Relaxed point defects in LiAlTe2 (I-42d)

Each is one defect in a periodic cell, named by the atoms that it adds and removes. Nearby atoms may have rearranged, and its site needn't be the most stable one. Unless it was free, the lattice is the bulk crystal's, which may come from another functional.

Sb in place of one Te atom (Al12Li12SbTe23, charge +1), loosely relaxed in r2SCAN:
48
Lattice="-9.5823 3.1941 -5.9134 -3.1941 9.5823 5.9134 3.1941 9.5823 -5.9134" pbc="T T T"
Li -6.421 9.524 -8.756
Li -6.613 16.206 -8.579
Al -3.34 12.854 -8.416
Te -7.93 14.181 -7.381
Te -7.984 7.761 -7.275
Te -4.807 11.166 -7.155
Al -6.586 19.235 -6.015
Al -6.274 6.283 -5.914
Li -9.567 9.565 -5.9
Al 0.022 12.695 -5.856
Al -6.407 12.745 -5.802
Li -3.158 9.452 -5.743
Sb -7.525 4.18 -4.754
Te -4.877 14.391 -4.454
Te 1.496 7.911 -4.385
Te -1.443 11.125 -4.377
Te -7.912 11.167 -4.369
Te -7.888 17.623 -4.44
Te -4.952 7.907 -4.325
Al -0.106 15.919 -3.053
Li -9.585 12.837 -2.952
Li -3.198 12.757 -2.977
Al -6.309 16.059 -3.033
Li -3.167 6.359 -2.916
Al 0.027 9.521 -2.927
Al -6.4 9.599 -2.93
Te -11.297 11.056 -1.669
Te -7.867 14.554 -1.598
Te -1.631 1.709 -1.534
Te -4.792 11.068 -1.468
Te -1.627 14.472 -1.496
Te -4.757 17.515 -1.494
Te -1.586 8.086 -1.446
Te -7.995 8.204 -1.37
Te -4.734 4.681 -1.347
Li -6.302 12.895 -0.082
Li -0.171 18.994 -0.139
Li -6.406 6.404 -0.008
Al -3.175 9.594 -0.012
Li 0.021 12.771 -0.037
Al -3.187 15.976 -0.014
Te -8.597 11.707 1.193
Te -4.704 8 1.408
Te -1.726 4.781 1.46
Te -1.705 11.196 1.46
Te -4.647 14.393 1.5
Li -6.373 9.596 2.892
Al -3.167 12.773 2.957

Sb in place of one Te atom (Al12Li12SbTe23, charge +3), loosely relaxed in r2SCAN:
48
Lattice="-9.5823 3.1941 -5.9134 -3.1941 9.5823 5.9134 3.1941 9.5823 -5.9134" pbc="T T T"
Sb -5.381 13.047 -9.45
Li -6.527 9.376 -9.104
Al -2.974 12.77 -8.386
Li -6.581 16.461 -8.416
Te -7.581 13.958 -7.756
Te -8.135 7.949 -7.396
Te -4.871 11.025 -7.375
Al -6.07 6.932 -6.371
Li -2.852 9.352 -5.761
Al -6.342 12.622 -5.774
Al -6.411 19.24 -5.844
Li -3.141 16.086 -5.737
Te 1.288 7.74 -4.559
Te -7.862 17.476 -4.569
Te -4.865 14.315 -4.513
Te -4.929 8.102 -4.406
Te -1.37 11.22 -4.445
Te -7.974 11.251 -4.336
Al -0.048 9.423 -3.117
Al -6.385 15.902 -3.084
Li -3.158 6.378 -3.009
Li -3.168 12.735 -3.023
Al -6.409 9.731 -2.894
Li -9.71 12.874 -2.914
Te -1.623 14.497 -1.639
Te -4.796 17.385 -1.648
Te -1.525 1.768 -1.453
Te -1.622 8.152 -1.497
Te -4.781 11.179 -1.479
Te -8.026 14.551 -1.513
Te -11.171 11.105 -1.432
Te -7.851 8.254 -1.298
Te -4.677 4.812 -1.235
Al -3.349 15.789 -0.167
Li -0.362 18.844 -0.207
Li -0.099 12.906 -0.125
Li -0.043 6.528 0.028
Al -3.194 9.671 -0.034
Li -6.485 12.762 0.005
Al -3.023 3.247 0.083
Te -1.643 11.242 1.388
Te -4.766 14.287 1.431
Te -1.631 4.905 1.538
Te -4.619 8.135 1.526
Te -8.234 11.331 1.588
Al -3.191 12.757 2.848
Al -3.189 6.484 2.949
Li -6.39 9.697 2.967

Sb in place of one Te atom (Al12Li12SbTe23, charge +2, atomic moments summing to 0.5 μB), loosely relaxed in r2SCAN:
48
Lattice="-9.5823 3.1941 -5.9134 -3.1941 9.5823 5.9134 3.1941 9.5823 -5.9134" pbc="T T T"
Li -6.416 9.511 -8.799
Li -6.65 16.217 -8.582
Al -3.299 12.669 -8.371
Te -7.924 14.18 -7.379
Te -8.021 7.786 -7.336
Te -4.846 11.082 -7.123
Al -6.263 6.333 -6.108
Al -6.551 19.224 -5.989
Li -9.543 15.958 -5.948
Li -3.22 15.99 -5.916
Al -6.403 12.748 -5.803
Al -0.001 12.75 -5.821
Li -3.161 9.408 -5.675
Sb -7.369 4.138 -4.772
Te -4.844 14.367 -4.455
Te 1.476 7.906 -4.351
Te -1.444 11.14 -4.371
Te -7.924 11.162 -4.4
Te -7.862 17.62 -4.435
Te -5.044 7.797 -4.314
Al -6.263 16.055 -3.056
Al -6.435 9.594 -2.954
Li -9.582 12.849 -3.024
Al -0.108 15.986 -3.013
Li -3.171 6.332 -2.922
Al 0.013 9.536 -2.911
Li -3.168 12.766 -2.946
Li -3.079 19.123 -2.87
Te -7.851 14.523 -1.668
Te -11.241 11.127 -1.608
Te -1.607 1.774 -1.473
Te -1.613 8.078 -1.471
Te -4.789 11.037 -1.519
Te -1.593 14.5 -1.472
Te -4.768 17.51 -1.466
Te -4.786 4.666 -1.374
Te -8.008 8.2 -1.379
Li -0.296 18.965 -0.155
Li -6.253 12.885 -0.147
Li -0.001 6.397 -0.013
Al -3.189 9.586 -0.03
Al -3.188 15.972 -0.007
Te -8.487 11.682 1.224
Te -4.718 8.02 1.421
Te -1.724 11.198 1.429
Te -1.735 4.847 1.473
Te -4.672 14.388 1.474
Al -3.188 12.773 2.907
